Relaxed structures: Immm Sr2PdO3(001) on Pnma La2TiO5(001)

3 cells of Sr2PdO3(001) on 1 of La2TiO5(001), with [010] along [010]; the film is strained by +4.2% and −1.8% in the plane and −0.1% along its normal. The learned potential PET-MAD placed the film on the substrate, for up to three pairs of terminations. DFT then relaxed up to 6 Å on each side of the interface, with the rest of the substrate held and the rest of the film rigid, and the same atoms of each slab alone.

The interface (16 La, 76 O, 12 Pd, 24 Sr and 8 Ti atoms), relaxed in r2SCAN+rVV10:
136
Lattice="3.9194 0 0 0 10.9959 0 0 0 60.48" pbc="T T F"
O 2.942 2.511 6.923
La 0.976 3.834 7.147
O 2.947 8.784 7.49
O 2.945 5.235 7.786
Ti 0.974 8.959 7.918
O 0.979 10.551 8.625
La 2.939 1.129 8.827
O 0.978 2.503 9.053
O 0.983 7.912 9.353
La 2.944 6.413 9.654
O 0.984 5.174 10.44
O 2.937 2.94 10.741
Ti 0.994 3.421 10.724
O 2.939 10.926 10.991
La 0.98 9.537 11.415
O 2.94 8.006 11.729
O 0.98 3.003 12.513
La 2.939 1.494 12.818
O 0.98 0.092 13.286
O 0.98 8.112 13.539
Ti 2.939 7.625 13.577
O 2.939 5.906 14.056
La 0.98 4.445 14.564
O 2.939 3.089 14.726
O 2.939 8.587 15.207
La 0.98 9.943 15.37
O 2.939 0.408 15.877
Ti 2.939 2.127 16.356
O 0.98 2.614 16.394
O 0.98 5.59 16.648
La 2.939 6.992 17.115
O 0.98 8.501 17.421
O 2.939 2.495 18.202
La 0.98 4.004 18.507
O 2.939 5.406 18.975
O 2.939 8.382 19.228
Ti 0.98 8.868 19.266
O 0.98 10.588 19.745
La 2.939 1.053 20.253
O 0.98 2.409 20.415
O 0.98 7.906 20.896
La 2.939 6.551 21.058
O 0.98 5.09 21.566
Ti 0.98 3.371 22.045
O 2.939 2.884 22.083
O 2.939 10.904 22.337
La 0.98 9.502 22.804
O 2.939 7.993 23.11
O 0.981 3.018 23.898
La 2.94 1.502 24.194
O 0.979 0.133 24.683
Ti 3.037 7.614 24.924
O 0.974 8.011 24.86
O 2.966 5.931 25.638
La 0.987 4.311 26.085
O 2.946 2.923 26.344
O 2.934 8.787 26.369
La 0.976 9.989 26.843
O 2.939 0.419 27.909
O 0.982 5.434 28.032
Ti 2.943 2.177 28.123
La 2.935 6.924 28.107
O 0.982 2.479 28.165
O 0.977 8.319 28.413
O 2.942 2.579 30.076
Sr 0.981 4.379 30.254
Sr 0.982 0.581 30.357
O 2.939 6.339 30.387
O 2.94 9.96 30.543
Sr 0.979 8.157 30.772
O 0.981 2.294 32.196
Pd 2.941 2.623 32.242
O 0.98 5.98 32.337
Pd 2.939 6.271 32.425
Pd 2.94 10.028 32.526
O 0.98 9.83 32.573
Sr 0.981 4.381 34.231
Sr 0.98 0.741 34.265
O 2.94 2.642 34.303
Sr 0.979 8.067 34.334
O 2.939 6.258 34.469
O 2.94 9.981 34.568
O 0.979 0.791 36.731
O 0.979 4.457 36.731
O 0.979 8.122 36.731
Sr 2.94 2.566 36.906
Sr 2.94 6.232 36.906
Sr 2.94 9.897 36.906
O 2.936 0.591 38.797
Pd 0.977 0.825 38.782
O 2.936 4.256 38.797
Pd 0.977 4.491 38.782
O 2.936 7.922 38.797
Pd 0.977 8.156 38.782
Sr 2.938 2.563 40.662
Sr 2.938 6.229 40.662
Sr 2.938 9.894 40.662
O 0.979 0.792 40.838
O 0.979 4.458 40.838
O 0.979 8.123 40.838
O 2.939 2.624 43.115
O 2.939 6.289 43.115
O 2.939 9.955 43.115
Sr 0.981 0.734 43.29
Sr 0.981 4.399 43.29
Sr 0.981 8.064 43.29
O 0.976 2.424 45.181
Pd 2.937 2.658 45.166
O 0.976 6.089 45.181
Pd 2.937 6.323 45.166
O 0.976 9.754 45.181
Pd 2.937 9.989 45.166
Sr 0.978 0.731 47.046
Sr 0.978 4.396 47.046
Sr 0.978 8.061 47.046
O 2.939 2.625 47.222
O 2.939 6.29 47.222
O 2.939 9.956 47.222
O 0.982 0.793 49.489
O 0.982 4.459 49.489
O 0.982 8.124 49.489
Sr 2.936 2.562 49.668
Sr 2.936 6.227 49.668
Sr 2.936 9.892 49.668
Pd 0.98 0.823 51.544
Pd 0.98 4.489 51.544
Pd 0.98 8.154 51.544
O 2.939 0.573 51.591
O 2.939 4.238 51.591
O 2.939 7.903 51.591
Sr 2.939 2.564 53.424
Sr 2.939 6.229 53.424
Sr 2.939 9.895 53.424
O 0.98 0.814 53.584
O 0.98 4.479 53.584
O 0.98 8.145 53.584

The strained slab of Immm Sr2PdO3(001) alone (36 O, 12 Pd and 24 Sr atoms), relaxed in r2SCAN+rVV10:
72
Lattice="3.9194 0 0 0 10.9959 0 0 0 38.4" pbc="T T F"
O 2.938 2.667 7.582
O 2.94 6.332 7.582
O 2.937 9.997 7.582
Sr 0.975 0.74 7.758
Sr 0.977 4.406 7.758
Sr 0.984 8.072 7.757
O 0.978 2.404 9.593
Pd 2.938 2.673 9.627
O 0.979 6.069 9.594
Pd 2.939 6.339 9.626
O 0.978 9.735 9.592
Pd 2.937 10.004 9.626
Sr 0.979 0.744 11.517
Sr 0.979 4.409 11.516
Sr 0.977 8.074 11.516
O 2.938 2.644 11.69
O 2.939 6.309 11.69
O 2.938 9.975 11.69
O 0.978 0.804 13.954
O 0.978 4.47 13.954
O 0.978 8.135 13.954
Sr 2.939 2.579 14.13
Sr 2.939 6.245 14.13
Sr 2.939 9.91 14.13
O 2.934 0.604 16.02
Pd 0.976 0.838 16.006
O 2.934 4.269 16.02
Pd 0.976 4.504 16.006
O 2.934 7.935 16.02
Pd 0.976 8.169 16.006
Sr 2.937 2.576 17.886
Sr 2.937 6.242 17.886
Sr 2.937 9.907 17.886
O 0.978 0.805 18.061
O 0.978 4.471 18.061
O 0.978 8.136 18.061
O 2.938 2.637 20.338
O 2.938 6.302 20.338
O 2.938 9.968 20.338
Sr 0.979 0.747 20.514
Sr 0.979 4.412 20.514
Sr 0.979 8.077 20.514
O 0.975 2.437 22.404
Pd 2.936 2.671 22.39
O 0.975 6.102 22.404
Pd 2.936 6.336 22.39
O 0.975 9.767 22.404
Pd 2.936 10.002 22.39
Sr 0.977 0.744 24.27
Sr 0.977 4.409 24.27
Sr 0.977 8.074 24.27
O 2.937 2.638 24.445
O 2.937 6.303 24.445
O 2.937 9.969 24.445
O 0.981 0.806 26.712
O 0.981 4.472 26.712
O 0.981 8.137 26.712
Sr 2.935 2.575 26.892
Sr 2.935 6.24 26.892
Sr 2.935 9.905 26.892
O 2.938 0.586 28.814
Pd 0.978 0.836 28.767
O 2.938 4.251 28.814
Pd 0.978 4.502 28.767
O 2.938 7.916 28.814
Pd 0.978 8.167 28.767
Sr 2.938 2.577 30.647
Sr 2.938 6.242 30.647
Sr 2.938 9.908 30.647
O 0.979 0.827 30.808
O 0.979 4.492 30.808
O 0.979 8.158 30.808

The interface (16 La, 76 O, 12 Pd, 24 Sr and 8 Ti atoms), relaxed in r2SCAN+rVV10:
136
Lattice="3.9194 0 0 0 10.9959 0 0 0 64" pbc="T T F"
La 2.939 7.465 7.185
O 0.976 6.422 7.525
O 0.981 9.132 7.687
O 2.94 8.225 9.415
Ti 0.977 8.872 9.451
O 0.979 10.458 10.279
La 2.939 1.049 10.492
O 0.979 2.314 10.601
O 0.981 7.804 11.132
La 2.941 6.545 11.308
O 0.983 5.094 11.864
O 2.938 2.851 12.235
Ti 0.985 3.352 12.166
O 2.939 10.923 12.493
La 0.98 9.512 12.889
O 2.939 7.957 13.23
O 0.98 3.003 14.026
La 2.939 1.494 14.331
O 0.98 0.092 14.799
Ti 2.939 7.625 15.09
O 0.98 8.112 15.052
O 2.939 5.906 15.569
La 0.98 4.445 16.077
O 2.939 3.089 16.239
O 2.939 8.587 16.72
La 0.98 9.943 16.883
O 2.939 0.408 17.39
Ti 2.939 2.127 17.869
O 0.98 2.614 17.907
O 0.98 5.59 18.161
La 2.939 6.992 18.628
O 0.98 8.501 18.934
O 2.939 2.495 19.715
La 0.98 4.004 20.02
O 2.939 5.406 20.488
O 2.939 8.382 20.741
Ti 0.98 8.868 20.779
O 0.98 10.588 21.258
La 2.939 1.053 21.766
O 0.98 2.409 21.928
O 0.98 7.906 22.409
La 2.939 6.551 22.572
O 0.98 5.09 23.079
O 2.939 2.884 23.596
Ti 0.98 3.371 23.558
O 2.939 10.904 23.85
La 0.98 9.502 24.317
O 2.939 7.993 24.623
O 0.979 3.009 25.407
La 2.939 1.478 25.754
O 0.98 0.084 26.174
O 0.98 8.122 26.425
Ti 2.937 7.641 26.49
O 2.938 5.892 26.829
La 0.978 4.433 27.28
O 2.938 3.165 27.516
O 2.939 8.685 28.053
La 0.98 9.945 28.172
O 2.939 0.51 28.605
Ti 2.938 2.193 29.239
O 0.978 2.816 29.164
O 2.937 2.343 31.031
La 0.977 4.114 31.304
O 2.937 5.282 31.315
O 0.977 0.135 33.593
Sr 2.936 1.813 33.645
O 0.977 3.834 33.561
O 0.976 7.546 33.66
Sr 2.936 5.762 33.772
Sr 2.936 9.265 33.761
O 2.936 3.537 35.541
Pd 0.976 0.183 35.636
Pd 0.976 3.839 35.617
O 2.936 10.904 35.601
O 2.936 7.345 35.684
Pd 0.976 7.568 35.69
Sr 2.936 1.923 37.501
Sr 2.936 5.612 37.525
Sr 2.936 9.274 37.539
O 0.976 0.184 37.701
O 0.976 3.841 37.662
O 0.976 7.503 37.739
O 2.935 1.997 39.964
O 2.935 5.662 39.964
O 2.935 9.327 39.964
Sr 0.977 0.106 40.139
Sr 0.977 3.772 40.139
Sr 0.977 7.437 40.139
O 0.972 1.796 42.03
Pd 2.933 2.031 42.016
O 0.972 5.462 42.03
Pd 2.933 5.696 42.016
O 0.972 9.127 42.03
Pd 2.933 9.361 42.016
Sr 0.974 0.103 43.896
Sr 0.974 3.769 43.896
Sr 0.974 7.434 43.896
O 2.935 1.998 44.071
O 2.935 5.663 44.071
O 2.935 9.328 44.071
O 0.975 0.164 46.348
O 0.975 3.829 46.348
O 0.975 7.495 46.348
Sr 2.936 1.939 46.524
Sr 2.936 5.604 46.524
Sr 2.936 9.27 46.524
Pd 0.973 0.198 48.4
O 2.932 3.629 48.414
Pd 0.973 3.863 48.4
O 2.932 7.294 48.414
Pd 0.973 7.528 48.4
O 2.932 10.96 48.414
Sr 2.934 1.936 50.28
Sr 2.934 5.601 50.28
Sr 2.934 9.267 50.28
O 0.975 0.165 50.456
O 0.975 3.83 50.456
O 0.975 7.495 50.456
O 2.938 1.999 52.722
O 2.938 5.664 52.722
O 2.938 9.329 52.722
Sr 0.972 0.102 52.902
Sr 0.972 3.767 52.902
Sr 0.972 7.432 52.902
O 0.975 1.778 54.824
Pd 2.935 2.029 54.777
O 0.975 5.443 54.824
Pd 2.935 5.694 54.777
O 0.975 9.108 54.824
Pd 2.935 9.359 54.777
Sr 0.975 0.104 56.657
Sr 0.975 3.769 56.657
Sr 0.975 7.434 56.657
O 2.936 2.019 56.818
O 2.936 5.685 56.818
O 2.936 9.35 56.818

The interface (16 La, 76 O, 12 Pd, 24 Sr and 8 Ti atoms), relaxed in r2SCAN+rVV10:
136
Lattice="3.9194 0 0 0 10.9959 0 0 0 64" pbc="T T F"
La 2.944 6.976 7.473
O 0.983 8.088 7.561
O 2.899 5.631 9.046
O 2.946 8.518 9.254
Ti 0.978 8.883 9.38
O 0.982 10.592 9.814
La 2.939 1.161 10.403
O 0.978 2.38 10.58
O 0.983 7.931 10.953
La 2.94 6.422 11.169
O 0.98 5.184 11.95
Ti 0.984 3.417 12.145
O 2.939 2.945 12.193
O 2.939 10.953 12.372
La 0.98 9.495 12.88
O 2.94 8.036 13.203
O 0.98 3.003 13.969
La 2.939 1.494 14.274
O 0.98 0.092 14.742
Ti 2.939 7.625 15.034
O 0.98 8.112 14.995
O 2.939 5.906 15.512
La 0.98 4.445 16.02
O 2.939 3.089 16.182
O 2.939 8.587 16.664
La 0.98 9.943 16.826
O 2.939 0.408 17.334
Ti 2.939 2.127 17.812
O 0.98 2.614 17.851
O 0.98 5.59 18.104
La 2.939 6.992 18.572
O 0.98 8.501 18.877
O 2.939 2.495 19.658
La 0.98 4.004 19.963
O 2.939 5.406 20.431
O 2.939 8.382 20.684
Ti 0.98 8.868 20.723
O 0.98 10.588 21.201
La 2.939 1.053 21.709
O 0.98 2.409 21.871
O 0.98 7.906 22.353
La 2.939 6.551 22.515
O 0.98 5.09 23.023
O 2.939 2.884 23.54
Ti 0.98 3.371 23.501
O 2.939 10.904 23.793
La 0.98 9.502 24.261
O 2.939 7.993 24.566
O 0.98 3.009 25.347
La 2.94 1.483 25.694
O 0.98 0.099 26.129
Ti 2.945 7.663 26.44
O 0.979 8.137 26.373
O 2.942 5.915 26.784
La 0.982 4.451 27.195
O 2.941 3.175 27.44
O 2.939 8.725 27.994
La 0.979 9.978 28.136
O 2.938 0.545 28.617
O 0.982 2.88 29.086
Ti 2.937 2.257 29.181
O 2.941 2.528 30.962
La 0.98 4.306 31.177
O 2.94 5.483 31.187
O 0.981 4.103 33.436
O 0.981 0.401 33.486
Sr 2.941 2.068 33.546
O 0.981 7.823 33.528
Sr 2.94 6.04 33.617
Sr 2.941 9.538 33.645
O 2.94 3.806 35.424
O 2.941 0.183 35.484
Pd 0.981 0.452 35.526
Pd 0.981 4.111 35.49
O 2.941 7.614 35.545
Pd 0.981 7.84 35.559
Sr 2.941 2.195 37.381
Sr 2.941 5.881 37.392
Sr 2.941 9.541 37.416
O 0.981 4.114 37.538
O 0.981 0.455 37.588
O 0.981 7.774 37.609
O 2.94 2.267 39.838
O 2.94 5.932 39.838
O 2.94 9.598 39.838
Sr 0.982 0.377 40.013
Sr 0.982 4.042 40.013
Sr 0.982 7.707 40.013
O 0.977 2.067 41.904
Pd 2.938 2.301 41.889
O 0.977 5.732 41.904
Pd 2.938 5.966 41.889
O 0.977 9.397 41.904
Pd 2.938 9.632 41.889
Sr 0.979 0.374 43.769
Sr 0.979 4.039 43.769
Sr 0.979 7.704 43.769
O 2.94 2.268 43.945
O 2.94 5.933 43.945
O 2.94 9.598 43.945
O 0.98 0.434 46.222
O 0.98 4.1 46.222
O 0.98 7.765 46.222
Sr 2.942 2.209 46.397
Sr 2.942 5.875 46.397
Sr 2.942 9.54 46.397
O 2.937 0.234 48.288
Pd 0.979 0.468 48.273
O 2.937 3.899 48.288
Pd 0.979 4.133 48.273
O 2.937 7.565 48.288
Pd 0.979 7.799 48.273
Sr 2.939 2.206 50.154
Sr 2.939 5.872 50.154
Sr 2.939 9.537 50.154
O 0.98 0.435 50.329
O 0.98 4.101 50.329
O 0.98 7.766 50.329
O 2.943 2.269 52.596
O 2.943 5.934 52.596
O 2.943 9.599 52.596
Sr 0.977 0.372 52.776
Sr 0.977 4.037 52.776
Sr 0.977 7.702 52.776
O 0.981 2.048 54.698
Pd 2.941 2.299 54.651
O 0.981 5.713 54.698
Pd 2.941 5.964 54.651
O 0.981 9.379 54.698
Pd 2.941 9.63 54.651
Sr 0.98 0.374 56.531
Sr 0.98 4.039 56.531
Sr 0.98 7.705 56.531
O 2.941 2.29 56.691
O 2.941 5.955 56.691
O 2.941 9.62 56.691
